Relaxed crystal structures

Na2RhO3 (C2/m), relaxed in r2SCAN:
{"group": "C2/m", "cell": {"a": 5.39, "b": 9.328, "c": 5.587, "beta": 109.21}, "sites": [["Rh", "4g", 0, 0.333, 0], ["Na", "2a", 0, 0, 0], ["Na", "2d", 0.5, 0, 0.5], ["Na", "4h", 0.5, 0.341, 0.5], ["O", "8j", 0.7442, 0.1857, 0.7937], ["O", "4i", 0.7011, 0, 0.208]]}

La2MgRhO6 (P21/c), relaxed in r2SCAN:
{"group": "P2_1/n", "cell": {"a": 5.583, "b": 5.621, "c": 7.84, "beta": 89.62}, "sites": [["La", "4e", 0.5094, 0.5389, 0.2513], ["Mg", "2c", 0, 0.5, 0], ["Rh", "2b", 0.5, 0, 0], ["O", "4e", 0.2123, 0.2113, 0.9549], ["O", "4e", 0.2941, 0.7176, 0.959], ["O", "4e", 0.4218, 0.9838, 0.2462]]}

K2RhO3 (Cmcm), relaxed in r2SCAN:
{"group": "Cmcm", "cell": {"a": 9.935, "b": 6.768, "c": 5.889}, "sites": [["K", "8g", 0.3303, 0.138, 0.25], ["Rh", "4c", 0, 0.05, 0.25], ["O", "4c", 0, 0.3276, 0.25], ["O", "8e", 0.1304, 0, 0]]}

Ba2RhO4 (I4/mmm), relaxed in r2SCAN:
{"group": "I4/mmm", "cell": {"a": 4.005, "c": 13.322}, "sites": [["Rh", "2a", 0, 0, 0], ["Ba", "4e", 0, 0, 0.3557], ["O", "4e", 0, 0, 0.1538], ["O", "4c", 0, 0.5, 0]]}
